Relaxed surfaces of Li18Cd11In2Sn9S39 (P1)

Miller indices refer to the conventional cell with roughly a = 10.7 Å, b = 12.5 Å, c = 14.8 Å, alpha = 101.3°, beta = 108.1°, gamma = 83.4°. A slab's termination, or an adsorbate's site, needn't be the most stable one. Unless it was free, the lattice is the bulk crystal's, which may come from another functional.

A (-111) slab (22 Cd, 4 In, 36 Li, 78 S and 18 Sn atoms), relaxed in r2SCAN with the first 79 atoms held:
158
Lattice="15.2445 0 0 -2.5696 17.0986 0 0 0 26.3021" pbc="T T F"
S 2.365 1.394 10.515
Sn 5.71 3.482 10.488
Cd 0.2 0.076 10.676
Cd 7.085 13.705 10.716
Cd 11.199 6.826 10.767
S 13.368 8.188 10.787
Cd 1.49 10.249 10.846
S 3.683 11.567 10.799
S 9.257 15.001 10.793
In 7.65 0.119 10.864
Sn 13.231 3.406 10.855
S 0.051 4.658 10.932
Sn 3.613 6.832 10.904
S 5.665 8.055 10.93
Sn 9.175 10.276 10.912
Sn -0.535 13.695 10.902
S 9.774 1.294 10.989
S 7.834 4.78 10.965
S 11.202 11.549 11.003
S 1.507 14.962 10.971
Li 11.567 0.043 11.932
Li 3.86 0.135 11.914
Li 1.868 3.328 11.888
S 13.632 1.345 12.018
S 3.983 4.716 12.024
Li -0.278 6.805 11.981
S 1.871 7.993 12.044
Li 5.284 10.182 11.982
Li 12.972 10.252 12.028
S 7.38 11.503 12.02
Li 3.228 13.643 11.982
S -2.219 14.973 12.038
S 5.283 14.989 12.013
S 5.942 1.478 12.051
Li 9.487 3.405 12.054
S 11.585 4.659 12.083
Li 7.411 6.852 12.088
S 9.443 8.201 12.073
S -0.249 11.623 12.1
Li 10.889 13.716 12.07
S 4.544 9.778 14.218
Cd 6.232 15.649 14.202
S 1.256 2.997 14.288
S -0.914 6.522 14.343
S 12.324 9.802 14.349
S 2.745 13.151 14.26
Li -1.414 15.464 14.335
S 8.423 16.746 14.307
S 0.652 16.799 14.271
Li 6.686 1.797 14.353
Li 14.37 1.768 14.352
S 8.754 3.08 14.366
Li 4.645 5.125 14.417
Li 12.287 5.199 14.37
S 6.733 6.352 14.357
Li 2.547 8.491 14.371
Li 10.153 8.666 14.364
Li 0.589 12.02 14.375
S 10.074 13.296 14.386
Cd 7.728 12.164 14.576
Sn 4.762 12.039 15.174
S 10.486 6.475 15.379
S 0.865 9.853 15.383
S 12.143 16.749 15.408
Sn 2.92 1.748 15.5
S 4.976 3.001 15.473
Sn 8.462 5.171 15.517
Sn -1.18 8.613 15.512
Cd 6.302 8.567 15.548
Cd 2.274 15.268 15.507
Cd 10.59 1.827 15.573
S 12.751 3.155 15.627
Cd 0.85 5.158 15.595
S 3.036 6.477 15.632
S 8.47 9.948 15.595
Cd 11.983 12.018 15.593
S -1.056 13.374 15.581
In 10.113 15.444 15.616
S 4.481 16.726 15.638
S 1.14 2.941 7.079
S 0.482 16.643 7.057
S -0.933 6.507 7.211
S 4.62 9.889 7.24
S 2.596 13.143 7.239
S 8.4 2.928 7.347
S 6.55 6.204 7.276
S 12.358 9.82 7.264
S 10.184 13.325 7.277
S 8.181 16.609 7.258
Li 14.353 1.772 7.604
Li 2.711 8.51 7.598
Li -1.483 15.423 7.594
Li 6.067 15.543 7.595
Li 12.343 5.247 7.659
Li 10.333 8.655 7.711
Li 0.601 11.938 7.68
Li 8.199 12.071 7.683
Cd 6.102 1.978 7.816
Cd 4.737 4.598 7.906
Sn 2.981 1.729 8.093
S 10.45 6.408 8.377
S 0.841 9.705 8.434
S 6.261 13.274 8.358
S 11.909 16.641 8.365
Cd 0.608 4.969 8.487
In 8.394 5.105 8.536
Cd 6.28 8.456 8.491
Sn 13.962 8.517 8.473
Sn 4.235 11.916 8.472
Cd 2.056 15.275 8.503
Sn 9.837 15.372 8.473
Cd 10.296 1.639 8.558
S 12.541 3.038 8.563
S 2.935 6.25 8.615
S 8.474 9.874 8.624
Cd 11.874 11.944 8.573
S -1.147 13.275 8.608
S 4.196 16.772 8.571
S 3.96 11.686 17.5
Sn 7.338 13.79 17.465
Cd 1.762 10.371 17.727
Cd 0.081 0.019 17.82
S 2.308 1.392 17.789
S 7.846 4.793 17.81
Cd 11.143 6.933 17.848
S 13.412 8.217 17.782
Sn 7.788 0.046 17.949
Cd 5.64 3.451 17.895
Sn 3.644 6.901 17.949
Sn -0.427 13.704 17.903
S 1.677 14.958 17.934
S 9.831 1.325 17.963
Sn 13.318 3.499 17.96
S 0.149 4.76 18
S 5.704 8.174 17.989
In 9.247 10.365 17.97
S 11.372 11.625 17.985
S 9.465 15.124 17.989
Li 5.661 10.507 18.613
Li 3.634 13.759 18.55
Li 4.074 0.077 18.689
Li 2.042 3.573 18.737
Li 9.662 3.572 18.736
Li -0.004 7.022 18.704
Li 7.616 7.009 18.728
Li 13.257 10.435 18.678
Li 11.731 0.203 18.838
Li 11.244 13.784 18.844
S 5.668 15.039 19.025
S 6.115 1.247 19.132
S 11.662 4.762 19.118
S 2.014 8.217 19.082
S 0.024 11.673 19.068
S 7.582 11.881 19.059
S 13.705 1.466 19.158
S 3.988 4.865 19.179
S 9.516 8.276 19.181
S -1.978 15.017 19.159
